Relaxed surfaces of K3BiO3 (I-43m)

Miller indices refer to the conventional cell with roughly a = 10.7 Å. A slab's termination, or an adsorbate's site, needn't be the most stable one. Unless it was free, the lattice is the bulk crystal's, which may come from another functional.

A (100) slab (8 Bi, 24 K and 24 O atoms), relaxed in r2SCAN:
56
Lattice="10.6893 0 0 0 10.6893 0 0 0 23.9958" pbc="T T F"
K 9.434 1.255 7.777
K 1.255 9.434 7.777
K 4.038 1.016 7.954
K 1.016 4.038 7.954
K 9.674 6.651 7.954
K 6.651 9.674 7.954
O 6.795 1.65 8.11
O 9.039 3.894 8.11
O 1.65 6.795 8.11
O 3.894 9.039 8.11
Bi 6.977 3.712 8.201
Bi 3.712 6.977 8.201
O 1.438 1.438 8.353
O 9.251 9.251 8.353
O 6.752 3.937 10.261
O 3.937 6.752 10.261
Bi 1.599 1.599 10.411
Bi 9.09 9.09 10.411
O 3.663 1.418 10.559
O 1.418 3.663 10.559
O 9.271 7.027 10.559
O 7.027 9.271 10.559
K 6.471 1.32 10.722
K 9.369 4.219 10.722
K 1.32 6.471 10.722
K 4.219 9.369 10.722
K 4.064 4.064 10.823
K 6.625 6.625 10.823
K 6.625 4.064 13.173
K 4.064 6.625 13.173
K 4.219 1.32 13.274
K 1.32 4.219 13.274
K 9.369 6.471 13.274
K 6.471 9.369 13.274
O 7.027 1.418 13.437
O 9.271 3.663 13.437
O 1.418 7.027 13.437
O 3.663 9.271 13.437
Bi 9.09 1.599 13.585
Bi 1.599 9.09 13.585
O 3.937 3.937 13.735
O 6.752 6.752 13.735
O 9.251 1.438 15.643
O 1.438 9.251 15.643
Bi 3.712 3.712 15.794
Bi 6.977 6.977 15.794
O 3.894 1.65 15.885
O 1.65 3.894 15.885
O 9.039 6.795 15.885
O 6.795 9.039 15.885
K 6.651 1.016 16.042
K 9.674 4.038 16.042
K 1.016 6.651 16.042
K 4.038 9.674 16.042
K 1.255 1.255 16.219
K 9.434 9.434 16.219
